Relaxed crystal structures

Cr3ZnN (P-4m2), relaxed in r2SCAN:
{"group": "P-4m2", "cell": {"a": 3.966, "c": 3.981}, "sites": [["Cr", "1a", 0, 0, 0], ["Cr", "2g", 0, 0.5, 0.4559], ["Zn", "1b", 0.5, 0.5, 0], ["N", "1d", 0, 0, 0.5]]}

Zn2CrN3 (Cmc21), relaxed in r2SCAN:
{"group": "Cmc2_1", "cell": {"a": 9.479, "b": 5.532, "c": 5.164}, "sites": [["Zn", "8b", 0.1638, 0.3341, 0], ["Cr", "4a", 0, 0.1667, 0.4866], ["N", "8b", 0.1535, 0.317, 0.3928], ["N", "4a", 0, 0.1402, 0.8442]]}

Zn5Cr2N7 (Cc), relaxed in r2SCAN:
{"group": "Cc", "cell": {"a": 14.041, "b": 5.486, "c": 8.213, "beta": 93.23}, "sites": [["Cr", "4a", 0, 0.3277, 0], ["Cr", "4a", 0.7118, 0.3319, 0.5697], ["Zn", "4a", 0.8567, 0.3439, 0.2877], ["Zn", "4a", 0.5701, 0.3304, 0.8601], ["Zn", "4a", 0.4257, 0.331, 0.1413], ["Zn", "4a", 0.2859, 0.3343, 0.4362], ["Zn", "4a", 0.1416, 0.3303, 0.7185], ["N", "4a", 0.1074, 0.3223, 0.1451], ["N", "4a", 0.968, 0.3698, 0.4554], ["N", "4a", 0.804, 0.3219, 0.7157], ["N", "4a", 0.681, 0.365, 0.0262], ["N", "4a", 0.5288, 0.3202, 0.3236], ["N", "4a", 0.4028, 0.3185, 0.5882], ["N", "4a", 0.2471, 0.3179, 0.8943]]}

V4Zn2N (Fd-3m), relaxed in r2SCAN:
{"group": "Fd-3m", "origin": 2, "cell": {"a": 11.012}, "sites": [["V", "48f", 0.3159, 0.125, 0.125], ["V", "16d", 0.5, 0.5, 0.5], ["Zn", "32e", 0.2859, 0.2859, 0.2859], ["N", "16c", 0, 0, 0]]}

Cr3Zn2N (P4132), relaxed in r2SCAN:
{"group": "P4_132", "cell": {"a": 6.611}, "sites": [["Cr", "12d", 0.125, 0.2108, 0.4608], ["Zn", "8c", 0.0724, 0.0724, 0.0724], ["N", "4a", 0.375, 0.375, 0.375]]}

Cr3Zn2N (P4132), relaxed in PBEsol:
{"group": "P4_132", "cell": {"a": 6.367}, "sites": [["Cr", "12d", 0.125, 0.2117, 0.4617], ["Zn", "8c", 0.0711, 0.0711, 0.0711], ["N", "4a", 0.375, 0.375, 0.375]]}

V3ZnN (Pm-3m), no spin, relaxed in r2SCAN:
{"group": "Pm-3m", "cell": {"a": 3.906}, "sites": [["Zn", "1a", 0, 0, 0], ["N", "1b", 0.5, 0.5, 0.5], ["V", "3c", 0, 0.5, 0.5]]}

V3ZnN (R-3m), relaxed in r2SCAN:
{"group": "R-3m", "cell": {"a": 5.68, "c": 6.617}, "sites": [["V", "9d", 0.5, 0, 0.5], ["Zn", "3b", 0, 0, 0.5], ["N", "3a", 0, 0, 0]]}

V2ZnN (P63/mmc), no spin, relaxed in r2SCAN:
{"group": "P6_3/mmc", "cell": {"a": 2.87, "c": 12.912}, "sites": [["V", "4f", "1/3", "2/3", 0.0832], ["Zn", "2d", "1/3", "2/3", 0.75], ["N", "2a", 0, 0, 0]]}

V3ZnN (Cmcm), relaxed in r2SCAN:
{"group": "Cmcm", "cell": {"a": 2.89, "b": 10.073, "c": 8.073}, "sites": [["V", "4c", 0, 0.9665, 0.25], ["V", "8f", 0, 0.629, 0.026], ["Zn", "4c", 0, 0.2477, 0.25], ["N", "4a", 0, 0, 0]]}
